Relaxed crystal structures

CrRuF7 (P-1), relaxed in r2SCAN+U:
{"group": "P-1", "cell": {"a": 5.337, "b": 4.977, "c": 8.771, "alpha": 73.52, "beta": 88.08, "gamma": 89.83}, "sites": [["Cr", "2i", 0.7252, 0.3702, 0.7766], ["Ru", "2i", 0.2257, 0.8606, 0.7801], ["F", "2i", 0.0422, 0.2152, 0.73], ["F", "2i", 0.4126, 0.5062, 0.8464], ["F", "2i", 0.9099, 0.6481, 0.8469], ["F", "2i", 0.5459, 0.065, 0.7326], ["F", "2i", 0.7497, 0.123, 0.0017], ["F", "2i", 0.7048, 0.5972, 0.5832], ["F", "2i", 0.2007, 0.8353, 0.5812]]}

AuCrF5 (C2/c), relaxed in r2SCAN+U:
{"group": "C2/c", "cell": {"a": 8.218, "b": 7.456, "c": 7.44, "beta": 123.44}, "sites": [["Cr", "4a", 0, 0, 0], ["Au", "4b", 0, 0.5, 0], ["F", "4e", 0, 0.0731, 0.25], ["F", "8f", 0.272, -0.0506, 0.1709], ["F", "8f", 0.0585, 0.2365, -0.0392]]}

Ag3Cr2F12 (P-3), relaxed in r2SCAN+U:
{"group": "P-3", "cell": {"a": 9.147, "c": 4.798}, "sites": [["Cr", "2d", "1/3", "2/3", 0.0545], ["Ag", "3f", 0.5, 0, 0.5], ["F", "6g", 0.5164, 0.7124, 0.2939], ["F", "6g", 0.3605, 0.5101, 0.8421]]}

Ag3Cr2F12 (P-3), relaxed in r2SCAN+U:
{"group": "P-3", "cell": {"a": 9.246, "c": 4.743}, "sites": [["Cr", "2d", "1/3", "2/3", 0.0624], ["Ag", "3f", 0.5, 0, 0.5], ["F", "6g", 0.5177, 0.7111, 0.3057], ["F", "6g", 0.3683, 0.5146, 0.8427]]}
